Relaxed surfaces of Ca3Pt2In (Fd-3m)

Miller indices refer to the conventional cell with roughly a = 13.2 Å. A slab's termination, or an adsorbate's site, needn't be the most stable one. Unless it was free, the lattice is the bulk crystal's, which may come from another functional.

A (210) slab (48 Ca, 16 In and 32 Pt atoms, net moment 3.7 μB), relaxed in r2SCAN with the first 36 atoms held:
96
Lattice="13.1799 0 0 -6.59 14.7356 0 0 0 27.0193" pbc="T T F"
Pt -0.471 2.736 11.298
Ca -1.647 5.693 11.462
Ca 1.647 4.89 11.73
Pt -3.766 10.947 11.72
In 9.885 2.947 11.931
In 6.59 10.315 11.931
Ca 4.942 1.005 12.132
Pt 3.766 9.682 12.142
Ca 8.237 0.201 12.4
Pt 7.061 3.158 12.563
Ca 1.049 8.105 12.667
Ca 8.836 8.105 12.667
Pt 7.061 13.051 12.772
Ca 1.647 1.273 12.935
Ca 11.532 0.469 13.203
Pt 3.766 6.527 13.193
In 6.59 5.894 13.404
In -3.295 13.262 13.404
Pt 9.413 5.262 13.615
Ca 1.647 11.32 13.605
Ca -1.647 10.516 13.873
Pt -0.471 13.473 14.037
Ca -1.049 3.684 14.141
Ca 4.343 3.684 14.141
Pt 6.118 8.631 14.245
Ca 4.942 11.587 14.409
Pt 9.413 2.106 14.667
Ca 8.237 10.784 14.677
In 6.59 1.474 14.878
In 3.295 8.841 14.878
Pt 3.766 0.841 15.089
Ca -1.647 6.899 15.079
Ca 1.647 6.095 15.347
Pt 0.471 9.052 15.51
Ca -5.541 13.999 15.615
Ca 2.246 13.999 15.615
Ca -4.987 13.989 7.625
In 10.564 1.936 7.732
Ca 4.993 13.593 8.014
Ca 5.161 6.242 8.122
Ca -2.023 6.368 8.063
Pt -0.084 1.387 8.314
Ca -1.573 14.425 8.425
Pt -0.623 11.683 8.718
In 0.015 4.13 8.914
Ca 1.697 13.453 8.909
Pt 2.619 5.229 9.167
Ca 8.157 9.163 9.21
Ca 4.956 9.915 9.172
In -3.385 11.866 9.207
Ca 2.536 2.281 9.317
Pt 10.429 3.97 9.433
Ca 7.819 2.297 9.572
Pt 6.93 11.99 9.572
Ca 1.528 9.892 9.694
Pt 0.421 7.038 9.928
Pt 10.247 0.492 10.226
Ca -1.677 9.26 10.278
Ca 8.248 5.534 10.507
Pt -3.59 14.289 10.526
In -6.441 14.69 10.526
In 3.406 7.42 10.58
Pt 6.2 7.566 10.604
Ca 4.949 4.598 10.963
Ca 4.339 12.496 11.208
Ca -1.02 12.533 11.285
Ca 8.186 7.236 15.922
Pt 6.883 4.233 16.108
In 9.629 4.367 16.144
In -0.169 11.893 16.249
Ca 4.917 6.34 16.285
Pt -3.038 12.272 16.365
Ca 1.706 2.585 16.453
Pt 2.854 11.259 16.504
Ca 11.529 1.745 16.796
Pt -0.38 4.711 17.04
Pt 2.62 7.856 17.344
Pt -0.242 14.493 17.325
Ca -2.378 9.5 17.427
Ca 4.999 9.564 17.521
Pt -2.645 6.498 17.645
In 3.441 0.01 17.702
Ca 5.026 2.674 17.684
Ca 8.36 1.855 17.862
In -0.027 7.438 17.948
Ca 4.942 13.19 17.879
Pt 0.603 0.294 18.191
Pt 0.316 10.193 18.215
Ca -5.014 12.152 18.472
Pt 10.536 3.734 18.577
Ca 2.198 5.216 18.791
Ca 8.124 5.363 18.808
Ca 1.724 12.595 18.809
Pt 2.482 2.288 19.041
Ca -1.492 12.418 19.074
In -0.153 2.88 19.32

A (310) slab (60 Ca, 20 In and 40 Pt atoms, net moment 4.3 μB), relaxed in r2SCAN with the first 46 atoms held:
120
Lattice="13.1799 0 0 0 20.8393 0 0 0 25.4396" pbc="T T F"
Ca 1.647 9.946 10.825
Ca 4.942 20.366 10.825
Pt 10.356 3.571 10.934
Pt 9.413 13.991 10.934
Pt 0.471 6.996 11.081
Pt 6.118 17.415 11.081
Ca 11.532 9.188 11.204
Ca 8.237 19.608 11.204
Ca 2.246 2.084 11.678
Ca 7.638 2.084 11.678
In 3.295 7.294 11.678
Ca 4.343 12.504 11.678
Ca 12.131 12.504 11.678
In 3.295 17.713 11.678
Ca 8.237 5.399 12.152
Ca 11.532 15.819 12.152
Pt 6.118 7.592 12.274
Pt 0.471 18.012 12.274
Pt 10.356 0.596 12.422
Pt 9.413 11.016 12.422
Ca 4.942 4.642 12.53
Ca 1.647 15.061 12.53
In 0 0 12.72
In 6.59 10.42 12.72
Ca 11.532 5.778 12.909
Ca 8.237 16.198 12.909
Pt 3.766 9.823 13.018
Pt 2.824 20.243 13.018
Pt 12.708 2.828 13.165
Pt 7.061 13.247 13.165
Ca 1.647 5.02 13.288
Ca 4.942 15.44 13.288
In 9.885 3.126 13.762
Ca 1.049 8.336 13.762
Ca 8.836 8.336 13.762
In 9.885 13.546 13.762
Ca 5.541 18.755 13.762
Ca 10.933 18.755 13.762
Ca 4.942 1.231 14.235
Ca 1.647 11.651 14.235
Pt 7.061 3.424 14.358
Pt 12.708 13.844 14.358
Pt 3.766 6.848 14.506
Pt 2.824 17.268 14.506
Ca 8.237 0.474 14.614
Ca 11.532 10.893 14.614
Ca 8.006 10.028 7.345
Ca 11.764 20.448 7.345
Ca 11.714 3.402 7.883
Ca 8.056 13.821 7.883
Ca 1.764 3.12 8.168
Ca 4.826 13.539 8.168
In 0.054 8.418 8.328
In 6.536 18.838 8.328
Pt 0.425 5.619 8.629
Pt 10.506 9.174 8.62
Pt 6.165 16.038 8.629
Pt 9.264 19.593 8.62
Ca 8.299 3.527 8.676
Ca 11.471 13.947 8.676
Pt 7.223 0.7 9.237
Pt 2.546 7.615 9.175
Pt 12.547 11.12 9.237
Pt 4.044 18.035 9.175
Ca 4.98 2.625 9.29
Ca 5.18 6.241 9.306
Ca 10.906 6.321 9.344
Ca 1.61 13.045 9.29
Ca 1.41 16.661 9.306
Ca 8.864 16.74 9.344
Pt 12.963 1.26 9.477
Pt 6.807 11.68 9.477
In 10.153 1.115 9.727
Ca 4.772 9.635 9.667
In 9.617 11.534 9.727
Ca 1.818 20.055 9.667
Pt 2.883 4.686 10.361
Ca 8.14 8.744 10.431
Pt 3.707 15.105 10.361
Ca 11.63 19.164 10.431
In 13.082 3.959 10.687
In 6.688 14.379 10.687
In 6.522 6.258 14.729
In 0.068 16.677 14.729
Pt 9.482 5.723 15.072
Pt 10.287 16.142 15.072
Ca 1.617 1.573 15.159
Pt 6.22 9.019 15.202
Ca 4.973 11.992 15.159
Pt 0.37 19.438 15.202
Ca 11.518 0.697 15.507
Ca 8.252 11.116 15.507
In 3.408 9.402 15.721
In 3.182 19.821 15.721
Ca 11.949 4.092 15.941
Ca 7.821 14.512 15.941
Ca 4.138 4.225 16.111
Ca 2.452 14.645 16.111
Ca 11.502 7.593 16.158
Ca 8.267 18.013 16.158
Pt 0.425 9.67 16.313
Pt 6.165 20.089 16.313
Pt 9.386 2.419 16.385
Pt 10.384 12.838 16.385
Pt 4.102 1.334 16.773
Ca 1.634 6.959 16.78
Pt 2.488 11.754 16.773
Ca 4.956 17.378 16.78
In 6.614 2.446 16.914
In 13.156 12.865 16.914
Ca 8.249 7.716 17.1
Ca 11.521 18.136 17.1
Pt 6.712 5.214 17.161
Pt 13.058 15.633 17.161
Ca 5.014 7.422 17.463
Ca 1.576 17.842 17.463
In 9.242 4.68 17.767
In 10.528 15.1 17.767
Ca 8.581 0.264 18.064
Ca 11.189 10.683 18.064
